Relaxed crystal structures

Al5P3Se3 (Pmm2), relaxed in r2SCAN+rVV10:
{"group": "Pmm2", "cell": {"a": 3.855, "b": 11.558, "c": 5.506}, "sites": [["Al", "1a", 0, 0, 0], ["Al", "2g", 0, 0.3387, 0.0051], ["Al", "2h", 0.5, 0.1649, 0.4965], ["P", "1c", 0.5, 0, 0.7495], ["P", "2g", 0, 0.1683, 0.2476], ["Se", "1b", 0, 0.5, 0.2558], ["Se", "2h", 0.5, 0.3405, 0.7328]]}
